Relaxed structures from a DFT study of these cases:
- an O vacancy with added F near the interface of orthorhombic Hf0.5Zr0.5O2(100) on amorphous SiO2
- an O vacancy near the interface of orthorhombic Hf0.5Zr0.5O2(100) on amorphous SiO2

They can include metastable forms and reference structures, such as a clean host or a free molecule. Learned potentials proposed many of the starting structures, and made any amorphous part.

A periodic cell (FHf25O174Si37Zr25, charge +1), relaxed in r2SCAN:
262
Lattice="11.3069 0 0 0.0483 11.343 0 0 0 25.8547" pbc="T T T"
O 11.191 10.305 0.013
O 6.747 1.088 0.15
O 2.878 6.031 0.167
O 4.958 7.665 0.198
O 7.275 8.852 0.244
O 9.318 1.912 0.279
O 0.338 6.793 0.311
O 4.88 4.126 0.416
O 2.456 10.937 0.351
Zr 2.451 1.865 0.931
Zr 9.122 4.141 0.935
Hf 1.092 4.979 0.901
Hf 3.573 9.314 1.01
Zr 11.306 8.636 1.156
Zr 4.658 5.867 1.279
Zr 6.855 10.711 1.25
Hf 10.488 0.642 1.416
Hf 5.933 2.791 1.357
Hf 8.248 7.421 1.398
O 8.822 10.758 1.729
O 4.276 1.601 1.765
O 10.931 3.707 1.814
O 6.603 6.226 1.87
O 1.876 8.469 1.856
O 0.963 1.121 2.449
O 7.714 3.345 2.431
O 2.054 3.445 2.424
O 5.347 10.108 2.388
O 8.914 5.636 2.58
O 4.189 7.941 2.616
O 9.942 7.953 2.551
O 6.513 1.042 2.739
O 3.264 5.613 2.691
O 11.071 10.262 2.659
O 0.732 6.139 2.925
O 5.32 4.023 3.021
O 7.513 8.698 2.962
O 3.036 10.741 3.022
O 9.813 1.635 3.103
Zr 4.625 0.519 3.605
Zr 0.294 2.882 3.598
Zr 7.074 5.136 3.645
Zr 2.439 7.369 3.566
Zr 9.309 9.738 3.692
Hf 5.671 8.613 3.935
Hf 7.976 1.835 4.013
Hf 3.458 4.086 4.013
Hf 10.343 6.327 3.993
Hf 1.279 10.916 3.96
O 3.52 2.005 4.442
O 10.351 4.273 4.501
O 5.815 6.546 4.496
O 1.252 8.81 4.475
O 8.123 11.114 4.518
O 0.545 1.319 5.022
O 5.102 10.35 5.022
O 7.319 3.58 5.064
O 2.764 5.855 5.137
O 9.599 8.134 5.061
O 1.703 3.591 5.228
O 8.476 5.875 5.217
O 3.921 8.131 5.204
O 6.231 1.293 5.34
O 10.755 10.416 5.253
O 9.211 2.056 5.745
O 4.699 4.279 5.734
O 0.193 6.54 5.719
O 6.97 8.795 5.661
O 2.48 11.094 5.71
Zr 4.477 6.401 6.209
Zr 2.326 1.832 6.28
Zr 9.146 4.112 6.271
Zr 0.144 8.665 6.259
Zr 6.918 10.886 6.293
Hf 10.418 0.67 6.598
Hf 5.874 2.866 6.644
Hf 8.245 7.5 6.56
Hf 3.674 9.727 6.596
Hf 1.371 5.157 6.68
F 6.425 6.125 7.031
O 4.163 1.7 7.137
O 1.997 8.539 7.114
O 8.757 10.894 7.145
O 10.966 4.013 7.176
O 0.87 1.157 7.61
O 9.951 7.984 7.628
O 7.667 3.457 7.72
O 3.178 5.671 7.707
O 5.41 10.326 7.65
O 8.748 5.761 7.819
O 4.386 7.99 7.815
O 11.103 10.239 7.812
O 2.024 3.417 7.949
O 6.588 1.171 7.992
O 7.558 8.757 8.212
O 9.803 1.77 8.418
O 0.791 6.286 8.357
O 3.097 10.81 8.382
O 5.262 3.761 8.461
Zr 2.589 7.45 8.886
Zr 9.277 9.777 8.868
Zr 4.773 0.74 8.969
Zr 0.212 2.892 8.974
Zr 7.029 5.042 8.975
Hf 10.239 6.41 9.174
Hf 5.73 8.945 9.238
Hf 1.26 10.841 9.162
Hf 7.991 1.906 9.381
Hf 3.442 4.052 9.388
O 6.37 6.988 9.411
O 5.306 6.023 9.611
O 1.266 8.772 9.637
O 10.324 4.352 9.814
O 3.495 1.977 9.976
O 8.355 11.312 9.983
O 0.633 1.217 10.139
O 9.623 8.151 10.183
O 2.688 5.85 10.31
O 5.128 10.577 10.304
O 8.487 5.928 10.425
O 10.756 10.366 10.369
O 7.321 3.692 10.469
O 4.046 8.182 10.476
O 6.223 1.486 10.684
O 1.604 3.556 10.652
O 7.092 9.088 10.878
O 11.304 6.548 11.033
O 2.271 10.847 11.145
O 9.216 2.222 11.158
O 4.562 4.226 11.164
Zr 0.183 8.657 11.443
Zr 2.192 1.568 11.55
Zr 9.08 4.287 11.55
Zr 4.345 6.394 11.554
Hf 10.05 0.42 11.674
Zr 6.782 11.006 11.738
Hf 8.233 7.595 11.752
Hf 1.22 5.277 11.893
O 6.34 6.476 12.055
Hf 5.885 3.05 12.203
O 1.929 8.18 12.206
Hf 3.393 9.54 12.323
O 10.887 3.996 12.548
O 0.297 1.484 12.647
O 8.514 11.176 12.624
O 9.876 8.221 12.827
O 2.991 5.772 12.936
O 11.021 10.325 12.939
O 3.514 1.01 12.978
O 8.762 5.867 12.989
O 5.196 10.405 13.129
O 6.114 1.289 13.221
O 7.451 3.859 13.249
O 4.597 7.793 13.204
O 1.907 3.279 13.312
O 7.291 8.373 13.436
Si 0.296 2.872 13.455
Si 6.116 7.321 13.511
O 4.548 3.435 13.696
Si 4.813 0.513 13.836
O 0.764 5.88 13.81
Si 10.334 9.282 13.997
O 2.681 9.862 14.146
Si 7.811 5.217 14.151
Si 2.229 6.108 14.409
Si 3.151 3.505 14.464
O 6.483 6.105 14.553
O 0.306 8.684 14.775
O 11.018 2.701 14.896
O 9.209 9.601 15.112
O 2.537 7.449 15.221
Si 1.862 8.928 15.172
O 2.816 4.865 15.268
O 4.748 0.651 15.457
O 2.836 2.316 15.52
O 8.67 5.022 15.493
O 0.357 0.297 15.965
Si 11.051 1.763 16.216
Si 4.085 1.812 16.416
O 9.529 7.367 16.448
O 9.5 1.558 16.613
O 5.024 3.146 16.565
Si 9.214 8.955 16.62
Si 9.41 5.783 16.734
O 1.777 9.556 16.675
O 10.799 5.005 17.039
Si 0.55 10.503 17.139
O 0.535 2.624 17.331
O 7.483 3.075 17.302
O 7.788 9.157 17.412
O 10.452 9.697 17.381
Si 6.029 3.582 17.76
O 3.674 1.372 17.921
Si 8.678 2.169 17.861
Si 11.069 3.812 18.122
O 6.092 5.16 18.147
O 8.635 5.579 18.117
O 0.882 11.326 18.492
O 8.046 0.947 18.692
O 9.714 3.101 18.701
Si 7.083 8.922 18.889
Si 7.332 5.814 19.006
O 5.571 2.748 19.065
O 5.472 9.082 19.182
O 0.649 4.34 19.335
O 7.304 7.386 19.289
Si 4.27 1.842 19.375
O 1.272 6.914 19.684
O 7.82 9.947 19.899
Si 8.449 0.063 19.979
Si 0.323 10.962 19.966
O 0.549 9.384 20.088
O 10.079 11.282 20.068
O 4.753 0.539 20.172
O 3.301 2.656 20.406
O 7.478 5.063 20.422
Si 1.156 5.447 20.363
O 3.09 8.741 20.397
Si 1.556 8.246 20.568
Si 4.697 8.798 20.602
O 2.624 5.103 20.909
O 1.009 0.46 21.116
O 5.079 4.391 21.182
O 7.98 0.861 21.278
O 5.197 7.437 21.336
Si 3.574 3.923 21.416
Si 4.708 0.151 21.747
Si 6.582 4.615 21.686
O 0.183 5.533 21.661
O 5.071 9.922 21.716
O 1.105 7.944 22.102
O 7.199 3.244 22.251
O 3.274 0.418 22.38
Si 7.243 1.652 22.437
Si 1.704 0.668 22.541
O 5.763 1.028 22.602
O 6.504 5.761 22.834
Si 0.465 6.63 22.824
Si 5.476 7.016 22.878
O 3.397 3.697 23.02
O 1.414 2.15 23.133
O 4.097 6.683 23.646
O 10.41 6.8 23.674
O 6.195 8.214 23.729
O 1.224 10.944 23.655
O 8.123 1.421 23.783
O 1.614 6.202 23.868
Si 2.527 2.867 24.107
Si 2.834 6.948 24.651
O 3.329 1.755 24.949
O 2.664 8.483 25.143
Si 5.903 8.687 25.225
Si 1.147 11.13 25.239
Si 7.942 1.928 25.276
Si 10.193 6.466 25.257
O 1.886 3.604 25.462
O 10.685 4.811 25.498
O 7.444 3.429 25.642
O 5.227 10.115 25.605
O 0.611 1.256 25.774
O 8.647 5.923 25.815
O 9.69 8.015 25.849

A periodic cell (FHf25O174Si37Zr25, charge +1), relaxed in r2SCAN:
262
Lattice="11.3069 0 0 0.0483 11.343 0 0 0 25.8547" pbc="T T T"
O 11.188 10.266 0.019
O 2.878 5.997 0.143
O 6.736 1.054 0.151
O 4.943 7.646 0.215
O 9.311 1.861 0.273
O 0.344 6.764 0.303
O 7.264 8.824 0.261
O 4.873 4.088 0.393
O 2.449 10.906 0.366
Zr 2.437 1.827 0.938
Zr 9.126 4.099 0.92
Hf 1.099 4.958 0.92
Hf 3.557 9.279 1.038
Zr 11.303 8.595 1.162
Hf 5.919 2.756 1.343
Zr 4.654 5.825 1.263
Zr 6.838 10.684 1.266
Hf 10.478 0.595 1.424
Hf 8.241 7.377 1.387
O 8.805 10.714 1.741
O 4.263 1.569 1.78
O 10.931 3.667 1.81
O 6.605 6.167 1.834
O 1.87 8.425 1.873
O 7.702 3.298 2.409
O 2.047 3.396 2.433
O 5.349 10.073 2.427
O 0.953 1.071 2.458
O 9.933 7.905 2.539
O 3.237 5.579 2.648
O 8.909 5.585 2.569
O 6.495 1.007 2.738
O 4.183 7.915 2.654
O 11.054 10.219 2.674
O 0.728 6.094 2.919
O 5.306 3.999 2.999
O 7.506 8.629 2.989
O 3.029 10.704 3.038
O 9.799 1.597 3.097
Zr 4.615 0.491 3.618
Zr 0.28 2.836 3.598
Zr 7.074 5.08 3.625
Zr 2.443 7.325 3.601
Zr 9.282 9.68 3.699
Hf 7.958 1.798 3.996
Hf 3.441 4.064 3.993
Hf 10.337 6.263 3.98
Hf 5.667 8.576 3.966
Hf 1.27 10.87 3.974
O 3.514 1.968 4.464
O 10.352 4.207 4.502
O 5.858 6.52 4.46
O 1.252 8.789 4.489
O 8.089 11.069 4.527
O 0.517 1.27 5.043
O 7.31 3.531 5.045
O 9.585 8.054 5.026
O 2.781 5.805 5.099
O 5.09 10.327 5.068
O 1.701 3.547 5.219
O 8.509 5.769 5.207
O 6.192 1.286 5.342
O 3.959 8.076 5.255
O 10.71 10.366 5.266
O 9.171 1.97 5.723
O 4.685 4.23 5.711
O 0.21 6.529 5.692
O 6.976 8.784 5.742
O 2.485 11.072 5.725
Zr 2.339 1.8 6.283
Zr 9.151 4.006 6.317
Zr 4.593 6.328 6.262
Zr 0.083 8.618 6.255
Zr 6.883 10.893 6.29
Hf 8.166 7.328 6.489
Hf 10.402 0.626 6.6
Hf 1.398 5.144 6.621
Hf 3.671 9.681 6.606
Hf 5.861 2.873 6.658
O 11.011 4.037 7.124
O 6.444 6.175 7.068
O 1.942 8.558 7.101
O 4.163 1.697 7.225
O 8.684 10.767 7.206
O 0.855 1.137 7.607
O 9.835 7.993 7.642
O 7.601 3.464 7.7
O 3.159 5.66 7.684
O 8.802 5.684 7.842
O 4.28 7.983 7.843
O 5.468 10.216 7.752
O 11.091 10.239 7.819
O 2.031 3.397 7.924
O 6.568 1.159 8.02
O 9.781 2 8.253
O 0.744 6.287 8.318
F 7.428 8.257 8.336
O 5.241 3.951 8.429
O 3.115 10.781 8.397
Zr 0.202 2.932 8.918
Zr 6.933 5.244 8.907
Zr 2.481 7.422 8.853
Zr 9.334 9.795 8.949
Zr 4.782 0.639 9.02
Hf 10.209 6.45 9.176
Hf 1.256 10.848 9.15
Hf 7.985 2.015 9.321
Hf 3.433 4.05 9.347
Hf 5.521 8.744 9.318
O 1.222 8.762 9.634
O 5.665 6.627 9.653
O 8.79 0.24 9.803
O 10.335 4.399 9.821
O 3.554 1.974 10.004
O 0.569 1.241 10.103
O 7.35 9.876 10.104
O 2.725 5.831 10.256
O 9.557 8.189 10.266
O 7.29 3.74 10.423
O 8.429 5.995 10.413
O 10.825 10.333 10.383
O 3.862 8.205 10.492
O 4.93 10.472 10.501
O 1.619 3.556 10.631
O 6.267 1.413 10.651
O 11.318 6.586 11.023
O 6.873 8.796 10.985
O 4.671 4.322 11.061
O 2.204 10.882 11.122
O 9.175 2.295 11.194
Zr 4.462 6.418 11.44
Zr 2.158 1.586 11.523
Zr 9.07 4.299 11.502
Zr 0.21 8.686 11.486
Hf 10.031 0.462 11.585
Hf 1.249 5.294 11.86
Hf 8.373 7.5 11.919
Zr 6.623 11.027 11.851
Hf 5.912 3.088 12.125
O 6.417 6.431 12.135
O 1.921 8.299 12.284
Hf 3.415 9.622 12.276
O 8.458 11.086 12.439
O 10.887 4.051 12.533
O 0.284 1.535 12.607
O 3.031 5.855 12.836
O 9.976 8.19 12.937
O 10.957 10.391 12.937
O 3.466 0.985 12.966
O 8.809 5.828 13.048
O 4.652 7.831 13.119
O 6.044 1.32 13.194
O 1.901 3.335 13.278
O 7.423 3.867 13.258
O 5.19 10.425 13.276
Si 0.289 2.915 13.426
Si 6.13 7.315 13.535
O 7.326 8.361 13.47
O 4.53 3.458 13.586
O 0.819 5.947 13.761
Si 4.746 0.564 13.884
Si 10.377 9.345 14.042
O 2.737 9.959 14.145
Si 7.798 5.192 14.19
Si 2.297 6.204 14.321
Si 3.162 3.579 14.401
O 6.497 6.121 14.61
O 0.362 8.804 14.822
O 11.037 2.72 14.875
O 9.225 9.632 15.139
O 2.895 4.963 15.18
O 2.595 7.529 15.165
Si 1.935 9.018 15.168
O 4.726 0.752 15.492
O 2.839 2.425 15.494
O 8.664 5.003 15.527
O 0.352 0.311 15.965
Si 11.055 1.784 16.196
Si 4.057 1.923 16.431
O 9.539 7.368 16.434
O 9.496 1.608 16.58
O 5.021 3.236 16.587
Si 9.246 8.959 16.638
O 1.851 9.62 16.687
Si 9.419 5.788 16.75
O 10.812 5.016 17.047
Si 0.583 10.522 17.142
O 0.546 2.635 17.313
O 7.478 3.097 17.33
O 7.826 9.154 17.441
O 10.501 9.683 17.387
Si 6.034 3.622 17.794
O 3.619 1.476 17.923
Si 8.689 2.188 17.853
Si 11.091 3.816 18.12
O 8.657 5.6 18.144
O 6.114 5.194 18.197
O 0.834 0.013 18.496
O 8.081 0.943 18.664
O 9.733 3.107 18.699
Si 7.104 8.927 18.91
O 5.561 2.766 19.081
Si 7.365 5.834 19.051
O 5.484 9.054 19.169
O 0.688 4.329 19.328
O 7.358 7.405 19.346
Si 4.245 1.876 19.384
O 1.287 6.906 19.674
O 7.798 9.982 19.918
Si 8.46 0.083 19.974
Si 0.332 10.962 19.966
O 4.703 0.538 20.135
O 0.576 9.385 20.06
O 10.083 11.26 20.079
O 3.301 2.675 20.445
Si 1.173 5.442 20.362
O 3.102 8.726 20.403
O 7.5 5.066 20.459
Si 1.563 8.24 20.56
Si 4.709 8.788 20.594
O 2.637 5.119 20.936
O 1.009 0.45 21.128
O 7.998 0.925 21.247
O 5.093 4.396 21.22
O 5.213 7.436 21.34
Si 3.583 3.938 21.454
O 0.18 5.526 21.643
Si 4.702 0.151 21.713
Si 6.597 4.626 21.723
O 5.093 9.929 21.684
O 1.084 7.942 22.087
O 7.213 3.261 22.302
O 3.278 0.392 22.381
Si 7.244 1.663 22.429
O 5.758 1.046 22.547
Si 1.709 0.65 22.552
Si 0.457 6.622 22.811
O 6.516 5.779 22.861
Si 5.476 7.026 22.886
O 1.426 2.132 23.144
O 3.398 3.7 23.054
O 4.093 6.687 23.64
O 10.405 6.77 23.668
O 6.178 8.229 23.741
O 1.229 10.921 23.662
O 8.102 1.373 23.778
O 1.613 6.198 23.846
Si 2.533 2.847 24.127
Si 2.825 6.935 24.645
O 3.332 1.725 24.961
O 2.652 8.464 25.156
Si 5.888 8.672 25.247
Si 1.144 11.094 25.248
Si 7.935 1.885 25.271
Si 10.196 6.433 25.252
O 1.885 3.57 25.483
O 10.694 4.781 25.501
O 7.444 3.389 25.628
O 5.215 10.097 25.64
O 0.603 1.219 25.782
O 8.651 5.885 25.804
O 9.687 7.978 25.845

A periodic cell (FHf25O174Si37Zr25, net moment 1 μB), relaxed in r2SCAN:
262
Lattice="11.3069 0 0 0.0483 11.343 0 0 0 25.8547" pbc="T T T"
O 9.649 8.022 0.025
O 6.681 1.119 0.087
O 2.857 6.03 0.133
O 11.148 10.282 0.064
O 4.906 7.655 0.199
O 9.268 1.873 0.296
O 0.316 6.816 0.324
O 7.21 8.844 0.344
O 4.842 4.127 0.369
O 2.409 10.932 0.35
Zr 2.392 1.844 0.95
Zr 9.112 4.14 0.935
Hf 1.082 5.001 0.926
Hf 3.506 9.302 0.99
Zr 11.23 8.631 1.246
Zr 6.798 10.779 1.231
Hf 5.876 2.789 1.322
Zr 4.614 5.845 1.278
Hf 8.212 7.402 1.433
Hf 10.412 0.588 1.467
O 4.234 1.567 1.756
O 10.921 3.732 1.821
O 6.57 6.203 1.823
O 8.724 10.718 1.754
O 1.819 8.495 1.869
O 2.018 3.396 2.435
O 7.656 3.355 2.393
O 5.333 10.058 2.375
O 0.921 1.068 2.456
O 3.159 5.572 2.626
O 8.886 5.605 2.571
O 4.093 7.899 2.575
O 9.856 7.946 2.593
O 6.465 1.059 2.698
O 10.959 10.254 2.754
O 0.689 6.151 2.905
O 5.265 3.99 2.975
O 3.023 10.713 3.035
O 9.785 1.69 3.082
O 7.455 8.522 3.226
Zr 4.603 0.505 3.611
Zr 0.269 2.848 3.601
Zr 7.036 5.114 3.626
Zr 2.371 7.319 3.613
Hf 5.508 8.52 3.862
Zr 9.176 9.657 3.907
Hf 7.95 1.884 3.983
Hf 3.437 4.085 4.004
Hf 10.311 6.269 4.006
Hf 1.249 10.866 3.971
O 5.611 6.389 4.311
O 3.484 1.982 4.423
O 10.326 4.228 4.517
O 1.215 8.797 4.486
O 8.089 11.267 4.458
O 0.519 1.265 5.027
O 5.228 10.284 5.019
O 7.3 3.592 5.072
O 2.779 5.808 5.113
O 9.714 7.959 5.062
O 1.684 3.549 5.225
O 8.43 5.845 5.198
O 3.826 8.119 5.177
O 6.124 1.393 5.283
O 10.703 10.37 5.335
O 4.649 4.231 5.731
O 0.257 6.48 5.705
O 2.547 11.081 5.687
O 9.176 2.037 5.762
F 6.227 8.075 5.898
O 8.07 9.406 5.93
Zr 4.62 6.373 6.238
Zr 2.353 1.8 6.269
Zr 9.124 4.093 6.301
Zr 0.104 8.601 6.286
Zr 6.85 11.081 6.293
Hf 10.42 0.67 6.61
Hf 8.156 7.391 6.628
Hf 3.7 9.679 6.604
Hf 5.873 2.95 6.68
Hf 1.417 5.121 6.66
O 6.45 6.007 7.103
O 1.963 8.584 7.138
O 4.171 1.726 7.176
O 10.977 3.965 7.169
O 8.683 10.976 7.26
O 0.879 1.124 7.597
O 5.47 10.252 7.643
O 3.201 5.668 7.696
O 9.934 7.956 7.677
O 7.678 3.437 7.759
O 8.829 5.718 7.836
O 4.318 7.991 7.843
O 2.034 3.392 7.948
O 11.039 10.231 7.85
O 6.561 1.194 7.96
O 0.794 6.267 8.346
O 9.808 1.753 8.433
O 7.53 8.473 8.365
O 3.106 10.808 8.376
O 5.262 3.895 8.477
Zr 6.965 5.218 8.941
Zr 2.547 7.436 8.877
Zr 9.252 9.716 8.918
Zr 4.775 0.658 8.968
Zr 0.213 2.893 8.96
Hf 1.25 10.818 9.143
Hf 10.259 6.429 9.198
Hf 5.724 8.71 9.296
Hf 7.973 1.943 9.365
Hf 3.446 4.05 9.366
O 5.697 6.607 9.684
O 1.229 8.762 9.654
O 10.334 4.365 9.824
O 3.551 1.967 10.001
O 8.307 11.277 9.963
O 0.662 1.208 10.114
O 2.748 5.838 10.275
O 9.638 8.161 10.259
O 5.188 10.477 10.255
O 7.329 3.707 10.447
O 8.444 5.988 10.413
O 10.737 10.382 10.379
O 3.919 8.222 10.547
O 6.22 1.466 10.633
O 1.626 3.551 10.641
O 0.035 6.555 11.037
O 7.05 8.961 10.95
O 9.205 2.215 11.148
O 4.679 4.308 11.078
O 2.277 10.829 11.134
Zr 2.205 1.55 11.526
Zr 9.074 4.295 11.513
Zr 4.476 6.42 11.465
Zr 0.18 8.677 11.468
Hf 10.037 0.423 11.681
Zr 6.772 10.972 11.689
Hf 1.268 5.277 11.874
Hf 8.269 7.573 11.852
Hf 5.932 3.057 12.128
O 6.415 6.401 12.163
O 1.874 8.229 12.307
Hf 3.388 9.523 12.332
O 10.898 4.005 12.526
O 0.3 1.493 12.628
O 8.503 11.123 12.596
O 3.039 5.819 12.864
O 9.923 8.202 12.899
O 3.5 0.977 12.977
O 8.807 5.825 13.014
O 11.017 10.347 12.966
O 5.207 10.392 13.11
O 6.114 1.276 13.151
O 4.645 7.768 13.197
O 1.927 3.287 13.281
O 7.476 3.824 13.251
Si 0.313 2.886 13.426
O 7.323 8.311 13.544
O 4.563 3.419 13.603
Si 6.137 7.264 13.581
Si 4.825 0.508 13.801
O 0.825 5.864 13.798
Si 10.366 9.297 14.036
Si 7.836 5.17 14.165
O 2.73 9.872 14.194
Si 3.189 3.514 14.406
Si 2.302 6.132 14.352
O 6.512 6.045 14.628
O 0.331 8.726 14.839
O 11.069 2.705 14.883
O 9.228 9.618 15.139
O 2.913 4.889 15.202
O 2.562 7.452 15.223
Si 1.9 8.939 15.204
O 4.779 0.667 15.428
O 2.872 2.345 15.489
O 8.713 4.985 15.505
O 0.38 0.295 15.973
Si 11.09 1.773 16.202
Si 4.108 1.82 16.387
O 9.527 7.36 16.464
O 9.533 1.583 16.591
O 5.064 3.14 16.558
Si 9.227 8.953 16.634
Si 9.425 5.772 16.743
O 1.805 9.562 16.719
O 10.823 5.015 17.067
Si 0.561 10.505 17.154
O 0.569 2.635 17.322
O 7.507 3.054 17.337
O 7.798 9.16 17.423
O 10.465 9.691 17.401
Si 6.048 3.559 17.773
O 3.674 1.387 17.894
Si 8.72 2.154 17.86
Si 11.1 3.808 18.129
O 8.644 5.559 18.125
O 6.101 5.136 18.164
O 0.797 0.02 18.501
O 8.12 0.903 18.672
O 9.752 3.082 18.71
Si 7.09 8.915 18.892
Si 7.341 5.801 19.012
O 5.574 2.717 19.07
O 5.479 9.075 19.191
O 7.311 7.376 19.278
Si 4.249 1.838 19.365
O 0.672 4.326 19.353
O 1.292 6.903 19.692
O 7.822 9.932 19.913
Si 8.464 0.043 19.991
O 0.6 9.384 20.043
Si 0.332 10.958 19.981
O 4.679 0.52 20.169
O 10.084 11.234 20.153
O 3.296 2.668 20.399
O 7.478 5.07 20.439
Si 1.153 5.443 20.384
O 3.114 8.711 20.435
Si 1.57 8.238 20.572
Si 4.721 8.794 20.622
O 2.612 5.101 20.956
O 1.026 0.447 21.13
O 5.074 4.388 21.193
O 7.947 0.872 21.251
Si 3.57 3.916 21.437
O 5.252 7.448 21.354
Si 6.577 4.618 21.699
O 0.152 5.553 21.658
O 5.09 9.93 21.723
Si 4.681 0.151 21.752
O 1.064 7.964 22.093
O 7.204 3.248 22.254
O 3.257 0.379 22.423
Si 7.228 1.655 22.428
Si 1.687 0.654 22.575
O 5.736 1.056 22.575
Si 0.433 6.649 22.827
O 6.502 5.752 22.857
Si 5.491 7.02 22.903
O 3.396 3.674 23.037
O 1.404 2.146 23.142
O 4.085 6.7 23.623
O 10.389 6.824 23.689
O 1.164 10.943 23.678
O 8.111 1.408 23.768
O 1.601 6.214 23.841
O 6.216 8.196 23.777
Si 2.51 2.862 24.132
Si 2.818 6.954 24.632
O 3.298 1.74 24.968
O 2.641 8.488 25.117
Si 7.92 1.938 25.258
Si 10.175 6.487 25.279
Si 5.876 8.678 25.267
Si 1.081 11.121 25.268
O 1.857 3.599 25.476
O 10.673 4.83 25.502
O 7.445 3.445 25.606
O 5.193 10.113 25.587
O 0.546 1.244 25.799
O 8.631 5.934 25.833
